Relaxed structures: amorphous SiO2/HfO2 with an oxide layer of 50% Ga and 50% La

Each slab has the added oxide between SiO2 below and HfO2 above. Learned potentials melted, quenched and relaxed it. DFT then relaxed only its middle, for up to 12 steps.

A slab (Ga4Hf24La4O108Si24), relaxed in r2SCAN:
164
Lattice="10.5 0 0 0 10.5 0 0 0 29" pbc="T T F"
O 4.412 6.795 5.246
O 7.144 5.593 5.347
O 6.762 8.245 5.385
O 9.366 8.758 5.394
O 7.743 0.365 5.58
O 1.712 7.989 5.576
O 9.973 4.476 5.828
O 1.966 5.513 5.782
Si 6.051 6.814 5.761
Si 2.872 6.86 5.966
Si 7.913 9.271 5.974
O 7.751 3.126 6.125
Si 8.308 4.665 6.151
Si 0.274 8.526 6.214
O 5.55 1.588 6.255
Si 7.18 1.645 6.455
Si 0.908 4.649 6.688
O 0.64 10.018 6.705
O 3.124 0.401 6.806
O 1.903 3.441 7.21
Si 4.538 0.977 7.373
O 5.881 6.712 7.373
O 10.245 7.582 7.413
O 8.402 5.485 7.548
O 3.268 7.054 7.544
O 7.734 9.245 7.623
Si 1.796 0.036 7.676
O 4.245 4.676 7.748
O 7.498 1.3 8.033
O 0.429 5.288 8.12
Si 4.544 6.226 8.131
Si 3.195 3.532 8.223
Si 9.655 6.299 8.198
O 5.365 10.351 8.224
O 4.045 2.17 8.331
O 1.057 1.199 8.57
Si 6.973 10.341 8.582
O 2.264 9.379 8.722
O 2.617 3.844 9.705
O 4.788 6.389 9.726
O 9.329 6.597 9.765
Si 0.761 0.997 10.165
O 7.15 10.262 10.158
Si 2.793 9.621 10.258
O 4.342 9.279 10.498
O 10.04 10.498 10.477
O 2.294 0.614 10.682
O 0.439 2.468 10.718
Si 1.464 3.696 10.823
O 0.535 4.971 10.826
Si 9.824 5.958 11.196
O 1.87 8.754 11.248
Si 4.426 6.149 11.259
Ga 8.472 0.031 11.4
O 2.852 6.43 11.527
O 4.611 4.62 11.766
Ga 5.445 9.473 11.894
O 8.707 5.295 12.114
O 0.165 7.056 12.095
Si 1.717 7.442 12.091
O 2.226 3.499 12.258
O 5.38 7.09 12.27
O 7.19 9.555 12.472
O 8.949 1.097 12.879
Si 3.618 3.98 12.89
O 1.051 0.309 13.216
O 4.557 9.975 13.349
Si 10.064 0.276 13.714
O 2.13 7.624 13.696
O 4.277 2.822 13.773
Si 5.882 6.741 13.841
O 9.491 9.227 13.875
O 3.24 5.179 13.993
O 6.145 5.176 14.095
La 3.002 0.682 14.229
La 8.5 4.561 14.239
Ga 7.626 9.239 14.236
O 7.228 7.446 14.335
Si 3.091 6.675 14.621
O 4.61 7.189 14.794
O 10.363 5.814 15.086
O 10.133 0.623 15.333
La 0.294 8.146 15.573
O 10.105 3.212 15.721
La 4.974 3.987 15.747
O 7.418 10.042 15.816
Ga 0.95 4.581 15.881
O 7.159 3.343 15.954
O 2.367 3.379 16.012
O 2.316 6.547 16.023
O 2.106 9.844 15.989
Si 10.12 1.774 16.416
O 8.873 1.524 17.45
O 8.944 8.19 17.545
O 0.813 1.584 17.567
O 3.478 1.349 17.726
O 3.609 4.848 17.814
O 1.025 4.889 17.783
O 6.242 5.018 17.764
O 8.772 4.969 17.78
O 3.603 8.306 17.83
Hf 7.491 10.09 17.753
O 6.347 1.375 17.851
Hf 7.559 3.22 17.934
O 1.073 8.26 17.854
O 6.388 8.326 17.854
Hf 2.452 9.988 17.933
Hf 2.429 3.094 18.083
Hf 2.481 6.607 18.178
Hf 7.645 6.656 18.198
O 9.061 10.161 19.224
Hf 4.975 1.319 19.322
Hf 10.174 4.882 19.32
Hf 5.013 8.4 19.349
Hf 10.182 8.404 19.282
Hf 10.176 1.377 19.353
O 9.098 3.094 19.448
Hf 4.996 4.863 19.377
O 3.888 3.088 19.547
O 3.867 10.112 19.523
O 3.888 6.607 19.642
O 9.086 6.673 19.634
O 1.102 10.201 19.638
O 1.134 3.084 19.73
O 6.409 3.212 19.721
O 6.375 10.106 19.75
O 1.134 6.568 19.762
O 6.414 6.611 19.814
O 5.244 1.378 21.443
O 10.498 1.377 21.419
O 5.243 4.878 21.441
O 10.497 4.876 21.418
O 5.243 8.377 21.442
O 10.496 8.376 21.419
O 2.526 1.37 21.628
O 7.771 1.38 21.626
O 2.525 4.872 21.625
O 7.77 4.877 21.627
O 2.526 8.373 21.628
O 7.768 8.378 21.629
Hf 1.411 3.121 21.904
Hf 6.656 3.127 21.924
Hf 1.411 6.623 21.904
Hf 6.656 6.626 21.924
Hf 1.411 10.122 21.906
Hf 6.656 10.128 21.924
Hf 3.991 1.371 23.026
Hf 9.248 1.377 23.006
Hf 3.99 4.872 23.023
Hf 9.248 4.875 23.006
Hf 3.991 8.371 23.025
Hf 9.247 8.376 23.006
O 0.042 3.123 23.374
O 2.843 3.122 23.441
O 5.287 3.125 23.4
O 8.102 3.128 23.442
O 0.04 6.627 23.373
O 2.843 6.621 23.442
O 5.287 6.623 23.399
O 8.101 6.626 23.44
O 0.039 10.126 23.374
O 2.843 10.121 23.446
O 5.286 10.125 23.398
O 8.1 10.129 23.441

A slab (Ga4Hf24La4O108Si24), relaxed in r2SCAN:
164
Lattice="10.5 0 0 0 10.5 0 0 0 29" pbc="T T F"
O 4.008 6.889 5.223
O 1.86 5.415 5.349
O 0.987 2.714 5.361
O 1.375 8.033 5.407
O 0.278 0.039 5.553
O 5.607 4.732 5.593
O 6.736 7.254 5.608
Si 2.464 6.873 5.819
O 9.162 8.438 5.761
O 5.872 1.86 5.944
Si 5.41 6.345 5.917
Si 0.933 4.253 5.982
O 9.908 4.815 6.088
Si 0.179 8.973 6.06
Si 1.073 1.298 6.212
O 6.916 9.828 6.206
O 2.594 0.757 6.434
Si 6.163 3.413 6.41
O 7.766 3.491 6.429
Si 7.649 8.38 6.398
Si 6.219 0.589 6.941
Si 8.824 4.387 7.228
O 2.664 7.051 7.439
O 1.383 4.031 7.512
O 5.21 6.527 7.515
O 4.829 0.07 7.637
O 0.527 1.597 7.742
O 0.377 8.959 7.658
Si 3.307 0.58 7.889
O 5.564 3.476 7.911
O 8.032 5.595 7.908
O 7.77 8.082 8.009
O 7.292 1.156 8.053
Si 3.836 6.4 8.366
O 3.392 2.081 8.511
Si 0.557 3.048 8.491
O 9.531 3.603 8.469
O 3.46 4.846 8.489
Si 4.21 3.451 8.775
O 2.446 10.055 8.851
Si 7.872 6.79 8.972
Si 1.121 9.117 9.08
Si 7.524 1.493 9.59
O 4.097 7.16 9.749
O 9.204 6.949 9.854
O 1.26 7.673 9.86
O 1.151 3.007 9.975
O 7.247 3.014 10.009
O 6.637 6.523 9.98
O 9.018 1.247 10.118
O 0.1 9.805 10.109
O 4.765 3.695 10.309
O 6.488 0.595 10.443
Si 0.075 6.935 10.721
Si 5.368 7.212 10.783
O 0.409 5.352 10.905
O 5.875 8.727 10.987
Si 9.614 0.098 11.055
Si 6.168 3.419 11.121
Si 1.049 3.904 11.337
Si 6.658 9.969 11.588
O 8.313 9.707 11.666
O 6.794 4.599 12.035
O 2.416 4.044 12.108
O 4.911 6.63 12.191
O 10.173 7.41 12.217
O 5.62 2.442 12.277
O 10.364 3.33 12.296
O 10.385 0.526 12.386
La 8.84 5.168 12.944
O 3.197 0.105 12.98
O 6.09 10.37 13.042
La 4.326 4.604 13.092
Ga 4.723 1.124 13.169
Ga 10.152 1.984 13.616
La 9.583 9.014 13.888
Si 2.126 0.146 14.201
O 1.325 9.256 14.302
O 4.125 2.386 14.401
O 9.025 3.351 14.439
O 1.325 1.588 14.475
O 9.032 0.754 14.639
O 8.494 6.889 14.66
O 3.439 5.933 14.827
La 3.731 8.226 15.279
O 3.039 0.179 15.591
Hf 7.943 2.121 15.685
Hf 2.876 2.269 15.897
O 6.611 3.662 15.905
O 1.481 4.206 15.999
O 5.965 7.683 16.035
Si 2.731 5.38 16.201
O 6.666 0.682 16.289
O 3.756 4.003 16.531
O 1.837 6.814 16.493
Hf 7.891 6.983 16.505
O 9.582 5.758 17.196
O 9.175 8.425 17.223
O 9.156 2.412 17.279
O 4.301 1.692 17.481
Hf 5.628 4.198 17.474
O 3.993 6.069 17.487
Hf 0.05 4.029 17.581
O 4.238 9.083 17.607
O 1.56 2.128 17.807
O 6.654 5.892 17.802
Hf 5.74 0.098 17.875
Hf 0.431 7.303 17.939
Ga 5.412 7.408 17.91
O 1.257 9.298 17.856
Ga 0.779 0.5 18.37
O 6.748 8.643 18.42
O 1.383 5.162 18.54
O 6.693 3.109 18.737
O 7.337 0.453 19.071
Hf 8.511 9.175 19.138
Hf 3.305 1.998 19.183
Hf 8.347 2.243 19.209
Hf 2.975 9.135 19.229
Hf 3.098 5.781 19.3
O 9.781 0.415 19.433
O 1.929 7.451 19.415
O 9.857 3.619 19.503
O 4.108 3.917 19.47
O 4.493 7.402 19.648
O 9.767 7.638 19.627
O 2.079 0.426 19.684
O 4.572 0.403 19.656
O 3.349 2.156 21.305
O 8.6 2.16 21.294
O 3.349 5.656 21.305
O 8.603 5.662 21.291
O 3.345 9.163 21.306
O 8.599 9.17 21.291
O 0.631 2.161 21.497
O 5.877 2.158 21.499
O 0.632 5.658 21.493
O 5.877 5.661 21.491
O 0.628 9.162 21.498
O 5.875 9.161 21.492
Hf 4.761 0.409 21.788
Hf 10.015 0.412 21.779
Hf 4.764 3.909 21.785
Hf 10.017 3.908 21.776
Hf 4.763 7.41 21.786
Hf 10.018 7.41 21.774
Hf 2.101 2.157 22.891
Hf 7.355 2.159 22.882
Hf 2.1 5.655 22.889
Hf 7.354 5.661 22.876
Hf 2.099 9.159 22.892
Hf 7.352 9.161 22.877
O 8.648 3.911 23.247
O 8.65 7.413 23.244
O 0.953 0.41 23.312
O 3.397 0.408 23.267
O 6.207 0.408 23.31
O 8.648 0.412 23.254
O 0.953 3.91 23.312
O 3.397 3.905 23.261
O 6.208 3.913 23.307
O 0.956 7.407 23.307
O 3.398 7.408 23.262
O 6.209 7.412 23.305

A slab (Ga4Hf24La4O108Si24), relaxed in r2SCAN:
164
Lattice="10.5 0 0 0 10.5 0 0 0 29" pbc="T T F"
O 7.545 0.778 5.2
O 10.329 0.141 5.316
O 1.851 8.677 5.428
O 4.796 1.503 5.544
O 2.401 5.958 5.646
O 2.276 0.732 5.694
O 6.737 3.185 5.712
Si 8.825 0.057 5.929
O 4.416 7.71 5.929
O 8.548 8.969 5.924
Si 6.364 1.635 5.957
Si 1.202 10.078 6.022
O 6.147 5.694 6.124
Si 2.773 7.508 6.082
O 2.776 3.269 6.204
Si 3.366 1.736 6.311
Si 2.027 4.667 6.614
O 0.393 4.509 6.66
Si 6.69 4.343 6.825
O 9.346 6.672 6.865
Si 5.548 6.995 6.886
Si 8.456 7.984 7.19
O 8.212 4.478 7.367
O 6.854 7.806 7.398
O 8.913 0.657 7.461
O 6.475 1.238 7.54
Si 9.656 5.201 7.476
O 0.888 9.844 7.612
O 2.497 7.604 7.681
O 3.584 1.217 7.827
O 5.593 3.934 7.967
O 2.55 5.073 8.102
O 4.798 6.534 8.246
Si 7.773 1.135 8.523
O 9.142 8.653 8.494
Si 3.217 6.475 8.592
Si 0.05 9.358 8.914
O 10.115 5.268 9.023
Si 3.695 1.378 9.404
O 8.201 2.437 9.373
Si 5.344 3.733 9.554
O 7.305 10.495 9.564
O 5.078 2.155 9.803
O 2.42 2.334 9.785
O 0.847 8.27 9.85
O 10.254 0.049 10
O 3.997 4.425 10.126
O 3.119 6.84 10.142
O 3.676 0.001 10.223
O 6.645 4.286 10.379
Si 10.323 5.072 10.588
Si 2.667 3.65 10.701
Si 7.875 3.205 10.79
O 1.33 4.547 10.815
O 7.069 8.295 11.048
Si 7.106 9.884 11.046
O 9.156 4.14 11.166
O 10.104 6.492 11.341
Si 0.609 7.761 11.376
Si 10.014 10.471 11.618
Si 3.413 7.139 11.716
O 5.792 0.025 11.807
Si 4.192 10.152 11.756
O 4.178 8.543 11.881
O 8.413 10.441 11.922
O 7.428 2.404 12.039
O 3.005 3.104 12.168
O 0.016 9.016 12.216
La 6.775 6.449 12.251
O 1.886 7.318 12.265
O 0.299 1.089 12.444
O 4.289 6.045 12.493
O 3.173 0.342 12.796
Ga 1.972 1.727 12.914
O 7.998 7.064 13.842
La 7.477 1.249 14.05
O 1.595 2.832 14.321
La 3.638 4.373 14.274
O 5.794 3.484 14.527
O 5.663 10.2 14.737
La 0.687 9.29 14.986
O 8.678 9.757 15.006
O 8.954 2.747 15.071
O 2.479 5.516 15.619
Hf 7.986 7.963 15.561
Hf 0.217 3.119 15.731
O 2.479 8.432 15.676
O 3.358 0.782 15.936
O 6.133 7.027 15.933
Si 4.871 0.227 15.982
O 9.949 7.492 15.969
O 0.308 1.156 16.296
Ga 6.159 3.436 16.255
O 5.919 1.531 16.52
Ga 2.692 6.947 16.674
O 1.871 3.024 17.232
O 4.822 4.296 17.325
O 7.363 4.338 17.315
O 10.389 4.573 17.255
O 5.035 9.897 17.443
Ga 10.027 6.388 17.489
Hf 2.234 1.098 17.571
Hf 6.06 6.116 17.628
O 8.067 6.911 17.581
O 8.03 9.736 17.747
O 0.968 9.772 17.679
Hf 9.774 0.471 17.947
O 4.128 7.098 17.926
O 1.375 6.915 18.032
O 8.337 1.845 18.212
Hf 6.58 0.692 18.279
O 3.667 1.674 18.776
O 0.542 1.723 18.936
Hf 0.923 3.704 18.957
Hf 4.595 8.653 19.104
Hf 4.439 3.446 19.171
Hf 7.819 3.597 19.156
O 6.236 7.411 19.245
Hf 8.071 8.276 19.215
Hf 0.95 8.477 19.226
O 9.787 7.239 19.288
O 6.187 2.27 19.379
O 2.773 9.41 19.609
O 2.699 4.424 19.656
O 9.629 4.382 19.7
O 6.174 4.743 19.669
O 9.746 9.771 19.672
O 6.23 9.864 19.732
O 0.969 3.347 21.34
O 4.47 3.346 21.337
O 7.972 3.348 21.335
O 0.962 8.598 21.332
O 4.471 8.596 21.332
O 7.981 8.598 21.332
O 0.969 0.625 21.526
O 4.47 0.622 21.528
O 7.972 0.625 21.523
O 0.967 5.872 21.528
O 4.468 5.871 21.529
O 7.97 5.874 21.524
Hf 2.716 4.757 21.822
Hf 6.22 4.758 21.819
Hf 9.717 4.756 21.82
Hf 2.717 10.011 21.815
Hf 6.223 10.009 21.814
Hf 9.72 10.006 21.817
Hf 0.969 2.091 22.922
Hf 4.47 2.093 22.919
Hf 7.972 2.092 22.917
Hf 0.966 7.345 22.916
Hf 4.47 7.344 22.916
Hf 7.971 7.344 22.915
O 2.719 0.945 23.343
O 6.221 0.944 23.342
O 9.72 0.941 23.345
O 2.72 3.387 23.295
O 6.221 3.386 23.29
O 9.716 3.384 23.293
O 2.718 6.197 23.344
O 6.22 6.196 23.342
O 9.717 6.192 23.344
O 2.716 8.637 23.283
O 6.222 8.636 23.284
O 9.72 8.636 23.295

A slab (Ga4Hf24La4O108Si24), relaxed in r2SCAN:
164
Lattice="10.5 0 0 0 10.5 0 0 0 29" pbc="T T F"
O 3.939 5.173 5.226
O 6.318 6.711 5.203
O 8.316 8.392 5.381
O 9.181 1.003 5.523
O 1.421 1.264 5.457
O 1.202 4.577 5.521
O 3.978 0.631 5.658
O 8.992 4.563 5.719
O 10.44 6.802 5.729
O 5.67 9.144 5.689
O 0.269 9.429 5.657
O 6.534 1.057 5.882
Si 5.37 5.598 5.894
Si 0.126 0.5 6.04
Si 6.825 8.054 5.964
O 6.305 4.277 6.051
Si 2.709 4.539 6.114
Si 9.786 8.22 6.088
Si 10.389 5.257 6.202
Si 5.329 0.082 6.332
Si 2.78 1.459 6.326
O 3.137 3.019 6.411
Si 7.97 1.132 6.604
Si 7.769 4.099 6.709
O 8.038 2.604 7.239
O 4.993 6.322 7.295
O 2.613 5.385 7.498
O 7.034 8.044 7.593
O 0.086 0.824 7.653
O 9.595 8.329 7.703
O 8.042 10.459 7.716
O 2.591 0.856 7.827
O 10.423 5.112 7.836
O 5.168 0.045 7.955
O 7.86 4.992 8.059
Si 3.793 6.082 8.338
Si 8.206 8.943 8.282
O 2.927 7.431 8.648
Si 1.27 0.757 8.754
Si 9.235 4.966 8.928
O 1.355 9.688 9.172
Si 4.759 0.089 9.509
Si 2.472 8.591 9.631
O 4.316 5.425 9.698
O 9.491 3.708 9.938
O 9.061 6.24 9.926
O 8.372 9.011 9.901
O 3.881 9.319 9.908
O 1.359 1.743 10.035
O 3.912 1.337 10.118
O 6.111 0.082 10.394
O 6.562 6.278 10.765
O 1.734 8.062 10.977
Si 2.606 1.409 11.078
Si 5.001 5.961 11.071
Si 8.092 6.181 11.238
Si 8.704 8.987 11.478
Si 9.723 3.873 11.576
O 4.266 7.202 11.743
O 2.099 0.054 11.828
Si 6.142 0.036 12.016
O 0.585 4.627 11.969
O 10.176 9.481 11.988
O 8.434 4.822 12.051
O 8.465 7.515 12.104
Si 1.284 9.167 12.077
O 4.916 4.76 12.155
O 3.022 2.408 12.273
O 7.71 10.019 12.293
O 9.735 2.517 12.475
O 6.057 1.48 12.742
O 5.047 9.583 12.654
Hf 3.84 8.203 13.439
Ga 4.5 2.08 13.508
O 1.847 8.584 13.476
La 1.429 3.542 13.711
Si 5.059 5.066 13.746
La 8.757 1.097 14.047
O 6.56 5.605 14.086
O 4.156 6.329 14.309
O 4.576 3.68 14.415
O 3.593 1.114 14.744
O 7.576 2.747 15.014
Ga 7.781 4.581 14.967
O 4.489 8.895 15.244
O 9.55 4.883 15.266
O 0.254 2.19 15.374
O 9.87 10.036 15.489
O 1.66 4.545 15.769
La 9.926 7.546 15.942
O 6.251 0.66 16.034
Hf 4.287 0.182 16.282
La 5.528 7.082 16.361
Ga 0.516 0.61 16.486
O 6.615 4.626 16.553
O 7.868 6.956 16.554
O 1.854 7.234 16.647
Hf 0.011 3.754 16.794
Hf 6.653 2.436 16.873
O 2.159 10.376 16.957
Ga 2.393 5.462 17.15
O 4.761 2.015 17.638
O 8.566 3.361 17.552
O 4.067 5.7 17.736
O 9.79 5.735 17.845
O 0.018 1.804 17.91
O 4.222 8.98 17.917
Hf 7.772 5.372 18.047
O 10.496 8.929 17.985
Hf 2.099 8.539 18.052
O 1.359 4.447 18.355
O 6.375 6.696 18.714
O 7.157 1.651 18.799
O 7.274 9.196 18.987
O 6.437 4.112 19.187
Hf 9.086 2.177 19.265
O 1.642 7.153 19.401
Hf 9.145 9.013 19.451
Hf 5.299 2.21 19.587
Hf 4.95 5.515 19.566
Hf 0.326 5.697 19.638
Hf 5.405 8.993 19.597
O 4.593 0.314 20.04
O 9.35 0.359 20.12
O 4.073 3.74 20.126
O 9.463 3.97 20.062
O 9.326 7.14 20.104
O 4.316 7.383 20.172
O 0.219 2.064 21.753
O 5.47 2.065 21.755
O 0.22 5.573 21.751
O 5.47 5.57 21.755
O 0.221 9.071 21.752
O 5.471 9.071 21.755
O 2.942 2.074 21.949
O 8.192 2.075 21.948
O 2.943 5.573 21.95
O 8.191 5.574 21.947
O 2.942 9.073 21.948
O 8.194 9.072 21.948
Hf 4.058 0.323 22.238
Hf 9.308 0.324 22.236
Hf 4.057 3.824 22.241
Hf 9.306 3.825 22.238
Hf 4.058 7.325 22.238
Hf 9.308 7.324 22.236
Hf 1.472 2.071 23.337
Hf 6.722 2.071 23.339
Hf 1.471 5.572 23.337
Hf 6.723 5.573 23.339
Hf 1.472 9.072 23.337
Hf 6.724 9.072 23.338
O 0.179 0.323 23.709
O 5.43 0.324 23.711
O 0.179 3.825 23.707
O 5.429 3.822 23.713
O 0.178 7.325 23.709
O 5.429 7.326 23.711
O 2.619 0.323 23.762
O 7.871 0.322 23.761
O 2.62 3.822 23.765
O 7.87 3.824 23.765
O 2.62 7.322 23.763
O 7.871 7.321 23.763

A slab (Ga4Hf24La4O108Si24), relaxed in r2SCAN:
164
Lattice="10.5 0 0 0 10.5 0 0 0 29" pbc="T T F"
O 1.486 5.811 5.083
O 2.027 2.975 5.339
O 1.448 0.438 5.377
O 0.643 8.482 5.44
O 9.312 0.175 5.758
O 3.98 1.221 5.755
O 10.128 4.132 5.836
Si 1.259 4.335 5.797
O 6.756 0.891 5.92
Si 1.515 7.2 5.993
O 5.111 9.277 6.001
Si 0.287 9.986 5.999
Si 2.407 1.551 6.073
O 3.102 7.544 6.206
Si 5.26 0.381 6.325
Si 8.188 0.898 6.732
Si 4.492 8.036 6.884
O 7.865 5.227 7.013
O 8.543 2.497 7.059
Si 9.067 4.085 7.092
O 5.612 6.841 7.08
O 1.867 4.511 7.3
O 0.76 6.857 7.399
O 0.387 9.993 7.622
O 2.063 1.444 7.703
O 5.217 0.581 7.926
Si 6.961 6.324 7.878
O 8.077 10.421 8.078
Si 0.943 5.465 8.22
O 10.018 4.666 8.343
O 7.754 7.709 8.311
O 4.125 8.691 8.341
Si 0.948 0.635 8.624
Si 7.766 9.165 9.027
Si 4.861 9.972 9.034
O 10.282 1.711 9.201
O 6.675 5.457 9.233
O 1.546 5.811 9.638
O 6.303 9.523 9.698
O 3.973 0.168 10.136
O 1.389 0.364 10.184
O 6.872 2.818 10.241
O 8.824 9.389 10.253
Si 6.835 4.399 10.505
Si 0.526 1.735 10.682
O 1.46 3.025 10.806
Si 1.535 6 11.217
O 8.212 4.72 11.345
O 5.504 4.776 11.403
O 9.159 7.108 11.379
La 7.227 0.975 11.593
O 4.678 7.438 11.62
O 1.699 7.533 11.577
Si 3.783 0.29 11.722
O 2.974 5.25 11.665
Si 9.062 8.67 11.726
O 0.311 5.272 11.983
Si 4.556 5.92 12.008
O 10.165 1.601 12.056
O 3.634 1.858 12.134
Ga 2.607 3.405 12.098
Si 9.204 5.684 12.178
O 2.627 9.812 12.29
O 5.181 10.428 12.448
O 10.45 9.174 12.452
Si 1.485 8.701 12.683
O 7.874 9.103 12.683
O 6.36 2.399 13.176
O 4.602 5.939 13.638
O 8.803 5.853 13.716
Si 10.175 1.738 13.766
O 2.982 3.569 13.848
La 4.52 8.477 13.777
O 8.733 0.999 14.023
Hf 4.595 2.098 14.144
O 1.883 8.212 14.158
O 0.919 0.852 14.328
O 10.109 3.231 14.35
O 3.544 0.456 14.623
Ga 7.46 2.097 14.671
Ga 3.677 4.963 14.891
La 8.43 8.089 15.003
O 6.173 8.728 15.254
Si 2.121 0.606 15.43
O 5.974 1.338 15.531
O 4.761 3.609 15.544
Hf 9.41 4.814 15.648
O 0.165 6.384 15.609
O 7.632 3.566 15.702
O 3.235 6.218 16.09
O 2.254 2.064 16.197
O 7.953 6.17 16.339
Hf 1.265 7.879 16.348
O 10.068 9.12 16.284
O 2.106 9.82 16.37
Hf 6.118 3.117 17.019
La 5.764 9.852 17.176
Si 2.866 2.453 17.645
O 9.68 4.325 17.559
O 7.769 8.565 17.689
O 7.222 1.649 17.767
O 4.447 1.962 17.799
O 5.819 4.909 17.94
O 2.765 4.048 18.001
Hf 3.962 6.105 18.029
O 2.614 7.664 18.008
Hf 7.207 6.572 18.109
O 5.388 7.476 18.061
O 0.158 7.604 18.204
Hf 9.583 9.271 18.322
O 9.714 0.862 18.562
O 2.236 1.296 18.635
O 5.905 0.264 19.432
Hf 9.695 4.49 19.511
Hf 7.773 1.076 19.569
O 8.297 5.997 19.7
Hf 1.564 7.669 19.705
O 0.667 9.522 19.75
Hf 4.105 0.953 19.787
O 0.805 5.736 19.825
Hf 0.65 1.054 19.9
O 0.732 3.084 19.897
Ga 2.195 4.334 19.907
O 3.252 6.053 19.98
O 8.457 9.779 20.104
O 8.472 2.853 20.17
O 3.24 9.767 20.191
O 3.428 2.837 20.265
O 4.693 0.985 21.8
O 9.94 0.994 21.788
O 4.697 4.487 21.797
O 9.941 4.492 21.791
O 4.697 7.98 21.803
O 9.944 7.989 21.792
O 2.166 0.98 21.984
O 7.412 0.995 21.991
O 2.166 4.479 21.985
O 7.414 4.497 21.996
O 2.17 7.979 21.99
O 7.415 7.992 21.995
Hf 3.282 2.732 22.277
Hf 8.528 2.744 22.276
Hf 3.284 6.228 22.28
Hf 8.53 6.243 22.28
Hf 3.283 9.731 22.282
Hf 8.527 9.744 22.275
Hf 0.693 0.982 23.372
Hf 5.944 0.99 23.385
Hf 0.694 4.48 23.375
Hf 5.943 4.49 23.387
Hf 0.695 7.98 23.376
Hf 5.946 7.987 23.389
O 9.9 2.74 23.748
O 9.897 9.744 23.746
O 1.842 2.729 23.798
O 4.65 2.739 23.754
O 7.093 2.741 23.807
O 1.839 6.227 23.799
O 4.647 6.231 23.762
O 7.092 6.244 23.813
O 9.898 6.238 23.753
O 1.838 9.73 23.799
O 4.646 9.737 23.761
O 7.089 9.741 23.804

A slab (Ga4Hf24La4O108Si24), relaxed in r2SCAN:
164
Lattice="10.5 0 0 0 10.5 0 0 0 29" pbc="T T F"
O 3.78 10.468 5.144
O 1.109 0.936 5.223
O 9.047 0.356 5.434
O 6.567 9.819 5.403
O 8.426 7.992 5.561
Si 2.573 0.771 5.904
Si 8.095 9.594 5.935
Si 10.237 1.318 6.058
O 10.096 2.97 6.068
O 6.473 6.124 6.06
Si 5.128 10.182 6.068
O 3.135 2.263 6.242
O 8.878 5.301 6.307
Si 7.968 6.648 6.417
O 5.051 3.951 6.588
O 5.435 1.147 6.75
Si 4.541 2.48 7.038
Si 9.962 4.317 7.03
O 4.681 8.892 6.954
Si 5.628 5.337 7.211
O 0.673 5.413 7.31
O 2.347 10.496 7.339
O 8.275 9.634 7.548
O 10.433 0.871 7.613
O 2.32 7.533 7.729
O 4.578 6.407 7.818
O 7.896 7.128 7.986
Si 3.906 7.888 7.967
Si 0.96 6.769 8.204
O 10.276 7.886 8.191
Si 1.273 0.52 8.444
O 6.603 4.826 8.409
O 9.624 3.639 8.477
Si 8.754 8.41 8.5
O 4.354 2.448 8.645
O 1.78 1.926 9.039
O 4.188 8.478 9.419
Si 3.075 2.684 9.603
O 2.552 4.218 9.736
O 1.356 6.571 9.748
O 1.231 9.953 9.656
Si 6.607 4.555 10.041
O 8.383 8.778 10.042
Si 9.535 3.613 10.091
O 8.008 3.878 10.436
Si 1.551 5.212 10.54
O 0.031 4.708 10.716
O 5.484 3.648 10.756
O 6.46 5.957 10.814
O 10.022 2.28 10.886
Si 4.536 8.837 10.923
O 3.538 2.079 11.008
O 5.993 9.572 11.006
Si 1.579 9.889 11.257
Si 7.521 9.06 11.413
O 3.15 9.444 11.541
O 1.493 0.879 11.855
Si 4.709 2.776 11.901
O 4.727 7.517 11.869
O 2.203 5.52 11.971
O 0.448 9.028 12.011
Si 0.426 2.014 12.208
Si 6.113 6.659 12.22
O 7.329 7.729 12.34
O 8.258 10.087 12.434
O 5.574 1.72 12.687
O 1.273 3.219 12.912
O 3.893 3.74 12.945
Si 2.427 4.38 13.118
Ga 9.966 9.882 13.287
O 10.019 1.356 13.391
O 5.684 5.936 13.574
O 7.777 3.481 13.666
La 7.191 1.269 14.08
La 3.582 7.867 14.105
O 1.791 9.181 14.422
O 2.3 5.233 14.46
O 5.233 9.375 14.65
Si 8.492 4.117 14.931
O 10.078 4.47 14.889
O 9.841 9.894 15.12
Ga 5.699 5.297 15.343
La 0.448 1.748 15.626
O 7.585 5.304 15.649
O 4.881 3.745 15.944
O 8.528 2.827 16.017
Hf 0.985 5.435 16.02
O 2.299 7.213 16.025
O 10.26 7.036 16.091
Hf 0.867 8.822 16.091
O 4.946 6.806 16.177
Ga 5.843 9.354 16.298
O 7.061 0.315 16.393
O 1.897 3.413 16.402
O 1.734 0.154 16.818
Hf 3.603 3.378 17.382
La 8.434 6.78 17.558
Hf 3.467 6.997 17.648
O 6.995 8.64 17.624
O 9.993 4.753 17.67
O 4.437 9.028 17.686
O 9.815 1.507 17.847
O 9.714 9.045 17.82
O 4.093 1.466 17.96
Hf 8.543 3.273 17.996
O 1.841 5.705 18.015
O 4.292 5.145 18.097
Hf 8.183 10.479 18.052
Ga 3.017 10.298 18.194
O 1.957 8.405 18.265
O 7.224 4.678 18.406
O 7.232 1.907 18.566
O 1.748 3.214 19.22
Hf 0.596 4.943 19.359
Hf 5.763 8.607 19.418
Hf 0.398 8.811 19.436
Hf 5.517 1.456 19.476
Hf 0.535 1.632 19.5
Hf 5.691 5.29 19.498
O 1.715 0.057 19.558
O 6.891 6.953 19.592
O 6.896 10.26 19.606
O 10.12 6.862 19.737
O 4.319 7.025 19.798
O 4.829 3.345 19.888
O 9.652 3.363 19.876
O 4.371 10.291 19.953
O 9.642 10.445 19.959
O 0.364 1.631 21.563
O 5.617 1.631 21.568
O 0.367 5.127 21.561
O 5.616 5.133 21.569
O 0.366 8.628 21.562
O 5.619 8.628 21.567
O 3.091 1.634 21.765
O 8.337 1.632 21.756
O 3.089 5.135 21.763
O 8.339 5.135 21.756
O 3.089 8.636 21.765
O 8.341 8.632 21.757
Hf 9.454 3.383 22.042
Hf 9.455 6.883 22.043
Hf 9.454 10.384 22.044
Hf 4.205 3.385 22.053
Hf 4.203 6.886 22.055
Hf 4.205 10.384 22.056
Hf 1.618 1.632 23.149
Hf 1.617 5.131 23.149
Hf 6.871 1.631 23.15
Hf 6.872 5.133 23.15
Hf 1.616 8.632 23.15
Hf 6.873 8.63 23.15
O 0.324 3.383 23.517
O 5.577 3.385 23.526
O 0.323 6.883 23.518
O 5.577 6.888 23.525
O 0.325 10.382 23.518
O 5.579 10.382 23.525
O 2.765 3.383 23.577
O 8.018 3.383 23.569
O 2.763 6.883 23.578
O 8.02 6.881 23.573
O 2.765 10.384 23.58
O 8.02 10.382 23.572
